Relaxed structures: P4/mmm FePt(101) on Cmc21 Si2N2O(110)

4 cells of FePt(101) on 2 of Si2N2O(110), with [1-1-1] along [1-10]; the film is strained by +3.5% and −2.7% in the plane and −0.5% along its normal. The learned potential PET-MAD placed the film on the substrate, for up to three pairs of terminations. DFT then relaxed up to 6 Å on each side of the interface, with the rest of the substrate held and the rest of the film rigid, and the same atoms of each slab alone.

The strained slab of P4/mmm FePt(101) alone (24 Fe and 24 Pt atoms), relaxed in r2SCAN+rVV10:
48
Lattice="0 5.2174 0 -9.6977 0 0 0 0 24" pbc="T T F"
Fe -1.413 0.782 6.384
Fe -3.838 2.086 6.384
Fe -6.262 3.39 6.384
Fe -8.687 4.695 6.384
Pt -6.227 0.779 6.673
Pt -8.651 2.083 6.673
Pt -1.378 3.387 6.673
Pt -3.802 4.692 6.673
Pt -0.149 0.218 8.594
Pt -2.574 1.522 8.594
Pt -4.998 2.826 8.594
Pt -7.423 4.131 8.594
Fe -4.987 0.186 8.854
Fe -7.411 1.49 8.854
Fe -0.138 2.794 8.854
Fe -2.562 4.099 8.854
Fe -8.288 0.251 10.861
Pt -3.408 0.272 10.924
Pt -5.833 1.576 10.924
Fe -1.015 1.556 10.861
Pt -8.257 2.881 10.924
Fe -3.439 2.86 10.861
Fe -5.864 4.164 10.861
Pt -0.984 4.185 10.924
Pt -6.726 0.222 13.093
Fe -1.877 0.222 13.093
Pt -9.15 1.527 13.093
Fe -4.301 1.527 13.093
Fe -6.726 2.831 13.093
Pt -1.877 2.831 13.093
Fe -9.15 4.135 13.093
Pt -4.301 4.135 13.093
Fe -5.152 0.154 15.281
Pt -0.303 0.154 15.281
Fe -7.576 1.458 15.281
Pt -2.727 1.458 15.281
Pt -5.152 2.762 15.281
Fe -0.303 2.762 15.281
Pt -7.576 4.067 15.281
Fe -2.727 4.067 15.281
Fe -8.427 0.085 17.468
Pt -3.578 0.085 17.468
Pt -6.003 1.389 17.468
Fe -1.154 1.389 17.468
Pt -8.427 2.693 17.468
Fe -3.578 2.693 17.468
Fe -6.003 3.998 17.468
Pt -1.154 3.998 17.468
